Relaxed surfaces of Tb4Hf3O12 (P-1)

Miller indices refer to the conventional cell with roughly a = 6.4 Å, b = 6.5 Å, c = 12.8 Å, alpha = 99.4°, beta = 99.4°, gamma = 99.8°. A slab's termination, or an adsorbate's site, needn't be the most stable one. Unless it was free, the lattice is the bulk crystal's, which may come from another functional.

A (112) slab (24 Hf, 96 O and 32 Tb atoms), relaxed in r2SCAN:
152
Lattice="9.7634 0 0 0.1576 16.84 0 0 0 27.0336" pbc="T T F"
O 8.609 8.349 8.035
O 0.728 15.799 8.016
O 7.756 5.121 8.074
O 5.413 7.674 8.099
O 3.256 13.517 8.145
O 3.593 0.175 8.215
O 4.528 3.858 8.227
O 1.484 2.58 8.331
O 1.688 6.019 8.306
O 9.322 12.239 8.32
O 5.966 11.08 8.519
O 6.54 14.189 8.455
Tb 0.17 4.466 8.647
Hf 3.448 2.177 8.737
Tb 3.89 6.075 8.74
Hf 7.281 7.03 8.823
Tb 8.126 10.435 8.847
Tb 8.897 14.318 8.842
Hf 2.518 15.366 8.903
Hf 5.038 12.936 9
Tb 0.014 0.9 9.071
Tb 5.87 16.319 9.122
Hf 6.504 3.701 9.157
Tb 0.813 7.907 9.169
Tb 1.63 11.957 9.19
O 5.501 1.745 9.338
O 8.399 2.824 9.307
Hf 4.843 9.396 9.32
O 3.166 8.158 9.486
O 8.164 16.383 9.543
O 3.712 11.25 9.611
O 0.436 10.042 9.723
O 6.021 5.596 9.879
O 6.668 8.736 10.026
O 1.271 13.988 9.985
O 4.315 14.994 9.995
O 1.74 0.043 10.245
O 8.932 6.721 10.171
O 3.204 2.628 10.676
O 0.619 4.406 10.797
O 3.542 5.618 10.935
O 5.545 12.876 11.01
O 8.065 10.875 11.116
O 8.41 14.149 11.143
O 6.517 3.313 11.205
O 9.283 1.025 11.345
O 4.474 9.472 11.367
O 6.269 16.585 11.399
O 1.076 8.228 11.497
O 1.621 11.521 11.519
Tb 4.996 1.743 11.745
Tb 8.762 3.171 11.702
Hf 8.283 16.181 11.662
Tb 3.182 7.654 11.845
Hf 0.14 10.124 11.822
Hf 2.37 4.184 11.86
Tb 3.904 11.536 11.96
Tb 5.695 5.229 12.094
Hf 7.314 12.584 12.147
Hf 1.498 0.575 12.209
Hf 9.489 6.665 12.199
Tb 0.931 13.581 12.201
Tb 4.811 14.98 12.178
Tb 6.512 9.138 12.253
O 3.491 0.159 12.484
O 8.037 5.244 12.468
O 0.48 15.737 12.526
O 8.605 8.535 12.58
O 5.256 7.278 12.714
O 3.178 13.568 12.69
O 1.29 2.603 12.769
O 1.584 5.853 12.883
O 4.041 3.91 13.096
O 6.09 11.202 13.101
O 9.076 12.241 13.1
O 6.637 14.097 13.355
O 8.025 16.702 13.679
O 5.429 1.719 13.933
O 8.415 2.757 13.933
O 0.7 10.05 13.938
O 3.157 8.107 14.151
O 1.562 0.392 14.344
O 9.249 6.682 14.32
O 3.451 11.356 14.264
O 5.899 5.425 14.453
O 1.25 13.801 14.55
O 4.418 15.063 14.508
O 6.467 8.716 14.566
Tb 3.81 0.378 14.832
Tb 7.993 4.822 14.78
Hf 5.016 7.295 14.834
Hf 3.243 13.385 14.825
Hf 7.19 1.376 14.887
Tb 8.81 8.731 14.939
Tb 9.85 15.82 14.856
Tb 0.837 2.423 15.074
Hf 4.601 3.835 15.212
Tb 1.559 6.306 15.189
Hf 2.371 9.776 15.173
Tb 5.742 10.789 15.331
Tb 9.508 12.217 15.288
Hf 6.379 14.619 15.372
O 3.12 2.438 15.515
O 3.665 5.732 15.537
O 8.393 14.215 15.635
O 0.267 4.488 15.667
O 5.221 12.935 15.689
O 7.987 10.646 15.829
O 6.439 3.085 15.918
O 6.252 16.651 15.89
O 8.959 1.083 16.023
O 1.199 8.341 16.098
O 4.121 9.553 16.237
O 1.537 11.332 16.357
O 3 13.916 16.789
O 5.572 7.238 16.862
O 7.837 5.224 17.007
O 0.583 15.806 17.038
O 3.628 16.811 17.049
O 8.483 8.364 17.155
O 4.305 3.917 17.31
O 1.029 2.71 17.423
O 1.575 5.802 17.547
O 6.498 14.416 17.491
Hf 9.661 4.564 17.714
O 6.106 11.136 17.727
O 9.003 12.215 17.695
Tb 3.111 2.003 17.843
Tb 3.928 6.053 17.865
Hf 8 10.259 17.876
Tb 8.792 14.481 17.911
Hf 9.467 1.024 18.034
Tb 4.726 13.06 17.963
Hf 2.38 15.434 18.13
Tb 6.378 3.525 18.186
Hf 7.223 6.93 18.21
Tb 5.765 16.482 18.191
Tb 0.851 7.885 18.294
Hf 1.293 11.783 18.297
Tb 4.57 9.494 18.387
O 8.538 2.88 18.515
O 8.122 16.611 18.578
O 5.182 1.721 18.713
O 3.052 7.941 18.728
O 3.257 11.379 18.703
O 0.213 10.102 18.807
O 1.148 13.784 18.818
O 1.485 0.442 18.888
O 9.092 6.286 18.935
O 5.895 5.611 18.998
O 6.749 8.839 18.96
O 4.171 15.001 19.018

A (01-4) slab (24 Hf, 96 O and 32 Tb atoms), relaxed in r2SCAN:
152
Lattice="6.454 0 0 -0.2885 25.8278 0 0 0 26.3985" pbc="T T F"
O 4.601 24.62 7.708
O 4.557 9.998 7.823
O 1.335 12.082 7.767
O 4.575 21.236 7.864
O 1.475 0.477 8.022
O 1.762 8.097 8.006
O 4.93 13.641 8.098
O 1.118 19.352 8.118
O 1.322 23.371 8.068
O 1.722 4.847 8.242
O 4.861 17.755 8.202
O 4.346 6.535 8.3
Tb 0.448 10.046 8.365
O 3.167 2.653 8.545
Tb 0.244 6.491 8.577
Tb 3.349 19.444 8.57
Hf 3.605 22.929 8.579
Tb 3.603 0.45 8.682
Tb 0.86 2.6 8.682
Tb 3.474 11.978 8.653
Tb 0.32 21.451 8.677
Hf -0.028 24.866 8.728
Hf 3.629 4.6 8.783
Hf 3.632 8.5 8.772
Tb 3.996 15.606 8.773
Hf 0.315 13.429 8.929
Hf 0.298 17.655 8.912
O 5.675 4.219 9.107
O -0.162 15.662 9.204
O 5.686 0.909 9.288
O 2.316 14.014 9.27
O 2.34 17.256 9.442
O 2.453 10.143 9.54
O 2.526 21.439 9.539
O 5.875 8.491 9.638
O 5.433 23.064 9.607
O 6.143 11.64 9.751
O 3.074 24.396 9.94
O 0.534 6.386 10.72
O 3.74 19.241 10.737
O 3.424 4.579 10.771
O 0.001 18.004 10.807
O 0.904 2.569 10.902
O 3.662 8.075 10.859
O 0.154 20.836 10.935
O 0.463 25.084 10.867
O 3.85 15.609 10.961
O 3.782 12.218 11.051
O 0.124 13.803 11.109
O 3.285 1.046 11.224
Tb 5.979 4.505 11.354
Tb 5.667 0.887 11.518
Tb 2.379 13.9 11.55
Hf 2.769 17.431 11.49
Hf 5.775 8.034 11.614
Tb 2.808 10.082 11.706
Hf 5.729 11.953 11.732
Tb 5.913 15.919 11.696
Tb 2.32 20.956 11.719
Hf 2.398 24.868 11.745
Tb 5.889 22.986 11.787
Hf 2.676 2.961 11.888
Tb 2.508 6.474 11.879
Hf 5.428 19.501 11.923
O 5.146 10.029 12.143
O 1.226 8.413 12.296
O 1.653 23.044 12.268
O 4.449 24.692 12.314
O 4.412 21.269 12.393
O 4.802 2.962 12.502
O 4.999 6.25 12.522
O 1.284 11.72 12.471
O 1.606 16.02 12.454
O 1.443 4.524 12.638
O 4.504 17.61 12.604
O 1.917 18.896 12.704
O 5.278 12.438 13.694
O 6.04 0.983 13.76
O 2.691 13.725 13.795
O 2.681 2.545 13.896
O 5.589 15.315 13.945
O 5.911 19.615 13.927
O 2.196 25.085 13.876
O 2.783 10.066 14.006
O 2.746 6.643 14.084
O 5.542 8.29 14.13
O 5.969 22.922 14.103
O 2.049 21.306 14.255
Hf 4.808 2.546 14.511
Hf 1.767 11.834 14.476
Tb 4.687 24.861 14.519
Tb 1.306 8.349 14.611
Hf 4.797 6.467 14.653
Tb 4.875 10.379 14.679
Tb 1.282 15.416 14.702
Hf 1.466 19.381 14.667
Tb 4.387 21.252 14.692
Tb 4.816 17.434 14.849
Hf 1.42 23.301 14.784
Tb 1.817 4.62 14.881
Hf 4.426 13.904 14.908
Tb 1.505 1.002 15.044
O 4.198 4.461 15.174
O 0.617 17.531 15.29
O 3.413 19.117 15.348
O 3.345 15.725 15.438
O 0.126 2.938 15.496
O 0.279 6.25 15.531
O 0.587 10.499 15.463
O 3.533 23.259 15.54
O 4.06 0.928 15.628
O 0.74 13.331 15.591
O 3.455 12.093 15.662
O 0.207 24.949 15.678
O 4.121 6.939 16.459
O 1.052 19.695 16.647
O 1.762 8.271 16.792
O 1.32 22.844 16.76
O 4.669 9.896 16.86
O 4.742 21.192 16.858
O 4.855 14.079 16.957
O 1.798 4.598 17.111
O 4.879 17.321 17.129
O 0.903 15.673 17.194
O 1.809 1.288 17.292
Hf 0.443 13.679 17.486
Hf 0.426 17.906 17.47
Hf 3.855 0.906 17.616
Tb 3.199 15.728 17.626
Hf 3.563 22.835 17.626
Tb 0.17 2.907 17.717
Tb 3.88 5.057 17.716
Hf 0.769 6.468 17.671
Tb 0.421 9.883 17.722
Tb 3.721 19.357 17.746
Hf 3.59 8.405 17.82
Tb 3.846 11.891 17.828
Tb 0.497 24.844 17.822
O 4.316 2.854 17.853
Tb 0.293 21.289 18.033
O 2.849 24.799 18.099
O 5.762 0.66 18.157
O 2.334 13.58 18.197
O 5.873 7.964 18.331
O 6.077 11.983 18.281
O 2.265 17.693 18.301
O 6.008 5.03 18.376
O 5.433 23.238 18.392
O 2.62 10.099 18.535
O 5.86 19.252 18.631
O 2.638 21.337 18.575
O 2.594 6.715 18.69

A (10-1) slab (12 Hf, 48 O and 16 Tb atoms), relaxed in r2SCAN:
76
Lattice="6.3546 0 0 -3.0828 12.9721 0 0 0 26.3891" pbc="T T F"
O 2.337 5.779 7.667
O -0.858 3.885 7.806
O 2.192 1.645 7.896
O -1.125 7.297 8.029
O 5.395 0.058 8.122
Tb 3.297 3.737 8.329
O -1.182 11.703 8.319
O 3.698 9.331 8.541
Hf 3.368 0.236 8.701
Tb 0.056 2.12 8.676
Tb 0.229 5.653 8.665
Hf 3.333 7.143 8.733
Tb -0.315 9.301 8.694
Hf 3.25 11.258 8.77
O 1.229 10.914 9.193
O 1.398 7.745 9.258
O 4.223 2.057 9.492
O 1.354 3.848 9.713
O 3.942 5.428 9.715
O 3.001 0.057 10.675
O 3.496 11.264 10.758
O 0.136 1.843 10.945
O -0.347 9.229 10.921
O -0.062 5.931 11.038
O 3.653 7.698 11.151
Tb 0.995 11.179 11.402
Tb 1.335 7.577 11.479
Tb 4.327 1.77 11.694
Hf 0.918 3.694 11.699
Hf 4.364 5.696 11.679
Hf -2.109 9.646 11.873
Tb 1.102 0.192 12.002
O 2.32 5.282 12.149
O 5.19 3.85 12.169
O 2.273 2.195 12.433
O 2.177 9.627 12.521
O 2.049 12.786 12.639
O -0.928 11.213 12.658
O 4.44 6.018 13.75
O 1.063 7.591 13.732
O -2.042 9.177 13.869
O 0.944 3.637 13.956
O 0.898 0.55 14.241
O 4.382 1.982 14.22
Tb 2.116 5.64 14.387
Hf 2.244 9.159 14.516
Hf 5.208 0.136 14.71
Hf 2.3 2.138 14.69
Tb 5.246 4.062 14.695
Tb -1.2 11.227 14.91
Tb -0.86 7.625 14.987
O 2.836 11.106 15.239
O 3.082 3.989 15.444
O 0.196 12.873 15.351
O 0.481 9.575 15.468
O 2.993 7.541 15.631
O 0.216 5.775 15.714
O 5.63 0.404 16.674
O 1.864 1.984 16.676
O 5.349 3.775 16.897
O -1.264 11.059 17.131
O -1.094 7.89 17.196
Hf 3.24 7.546 17.619
Tb 2.988 0.179 17.724
Tb 3.162 3.712 17.714
Hf -0.151 5.596 17.688
Tb 0.449 9.503 17.695
Hf 3.156 11.661 17.656
O 2.791 9.473 17.849
Tb -0.08 2.095 18.06
O 1.317 7.101 18.07
O 4.177 5.774 18.267
O 1.26 11.507 18.36
O 1.026 4.187 18.494
O 4.076 1.947 18.583
O 0.881 0.053 18.722

A (1-20) slab (24 Hf, 96 O and 32 Tb atoms), relaxed in r2SCAN:
152
Lattice="12.7495 0 0 3.0879 13.0722 0 0 0 26.5745" pbc="T T F"
O 7.936 10.241 7.785
O 14.225 6.615 7.868
O 11.223 8.504 7.889
O 14.249 10.117 7.879
O 7.934 6.389 8.024
O 4.467 8.727 8.015
O 10.949 12.122 8.116
O 1.855 3.136 8.179
O 4.582 11.776 8.155
O 4.724 4.584 8.264
O 10.89 4.689 8.288
O 8.138 3.527 8.407
Tb 6.827 8.4 8.423
Hf 13.199 8.313 8.564
Tb 13.105 4.793 8.66
Tb 3.609 6.803 8.727
Tb 0.801 0.804 8.838
Hf 6.728 4.97 8.76
Tb 10.112 6.773 8.795
Tb 9.877 10.244 8.785
Hf 3.351 10.262 8.803
Hf 3.688 2.852 8.879
Tb 6.686 11.731 8.894
Tb 13.021 11.777 8.92
Hf 9.966 2.999 8.983
Hf 7.111 0.646 9.111
O 5.687 2.117 9.179
O 3.021 0.915 9.267
O 9.185 1.061 9.273
O 12.02 2.472 9.444
O 15.077 12.271 9.376
O 5.796 6.724 9.551
O 8.761 12.314 9.568
O 12.317 6.811 9.677
O 2.311 8.468 9.675
O 8.873 8.473 9.843
O 6.202 9.847 9.898
O 12.439 9.827 9.89
O 6.962 4.614 10.73
O 3.487 3.177 10.803
O 13.458 4.498 10.824
O 9.894 3.17 10.907
O 3.482 6.155 10.932
O 3.787 10.508 10.95
O 0.693 0.859 11.023
O 9.934 6.357 11.045
O 7.099 0.671 11.123
O 10.148 10.805 11.277
O 12.861 12.159 11.268
O 6.653 12.074 11.358
Hf 12.378 2.731 11.527
Tb 5.885 2.756 11.51
Tb 2.742 1.13 11.75
Hf 8.725 12.246 11.696
Tb 15.118 12.185 11.652
Tb 9.168 1.205 11.839
Tb 5.647 6.302 11.751
Tb 12.08 6.272 11.826
Hf 9.123 8.185 11.837
Tb 2.742 8.31 11.814
Hf 5.73 10.186 11.778
Hf 12.045 10.296 11.828
Hf 2.493 4.742 12.037
Tb 8.838 4.766 12.084
O 4.947 8.369 12.335
O 11.173 8.432 12.268
O 7.743 9.738 12.311
O 4.869 1.059 12.507
O 14.182 6.512 12.473
O 7.726 6.769 12.473
O 14.108 10.016 12.466
O 11.317 1.273 12.56
O 1.421 2.889 12.661
O 4.848 4.367 12.68
O 11.47 4.223 12.756
O 7.767 2.873 12.854
O 9.086 12.032 13.721
O 5.383 10.681 13.819
O 12.005 10.538 13.894
O 15.432 12.016 13.914
O 2.448 0.559 14.015
O 8.896 0.774 14.068
O 2.745 4.889 14.109
O 9.126 8.135 14.102
O 2.671 8.393 14.101
O 11.906 6.536 14.239
O 9.11 5.167 14.264
O 5.68 6.473 14.307
Tb 8.015 10.139 14.491
Hf 14.36 10.163 14.538
Tb 4.597 0.627 14.735
Hf 4.808 4.609 14.746
Hf 7.73 6.719 14.737
Tb 4.773 8.632 14.749
Tb 11.023 0.703 14.825
Hf 11.123 4.719 14.796
Tb 14.111 6.595 14.76
Tb 11.206 8.602 14.824
Tb 1.734 2.72 14.922
Hf 8.128 2.659 14.879
Hf 4.475 12.174 15.047
Tb 10.967 12.149 15.065
O 10.199 2.831 15.216
O 3.992 2.745 15.307
O 6.704 4.1 15.298
O 6.666 1.162 15.451
O 6.919 8.548 15.53
O 0.323 0.973 15.552
O 13.066 4.396 15.625
O 13.371 8.75 15.643
O 6.959 11.734 15.667
O 9.891 10.291 15.844
O 3.395 10.407 15.75
O 13.366 11.727 15.772
O 4.413 5.078 16.684
O 10.651 5.057 16.676
O 7.98 6.431 16.731
O 1.793 6.437 16.899
O 4.536 8.094 16.898
O 8.092 2.591 17.007
O 11.057 8.181 17.024
O 4.833 12.433 17.13
O 1.775 2.634 17.199
O 4.58 0.772 17.302
O 10.744 0.918 17.307
O 11.166 12.788 17.396
Hf 6.654 1.187 17.464
Hf 6.887 11.906 17.592
Tb 12.964 1.029 17.736
Tb 3.832 3.128 17.655
Tb 10.167 3.174 17.68
Hf 13.164 12.052 17.696
Hf 13.502 4.643 17.771
Tb 6.976 4.661 17.79
Tb 6.741 8.132 17.78
Tb 13.244 8.102 17.848
Hf 10.124 9.934 17.814
Tb 3.748 10.111 17.915
Hf 3.654 6.591 18.01
Tb 10.025 6.505 18.151
O 8.715 11.378 18.167
O 5.962 10.216 18.287
O 12.129 10.32 18.311
O 12.271 3.129 18.42
O 14.998 11.769 18.396
O 5.903 2.783 18.459
O 12.386 6.178 18.559
O 8.918 8.516 18.55
O 2.604 4.788 18.696
O 5.63 6.401 18.686
O 2.628 8.29 18.706
O 8.917 4.663 18.79
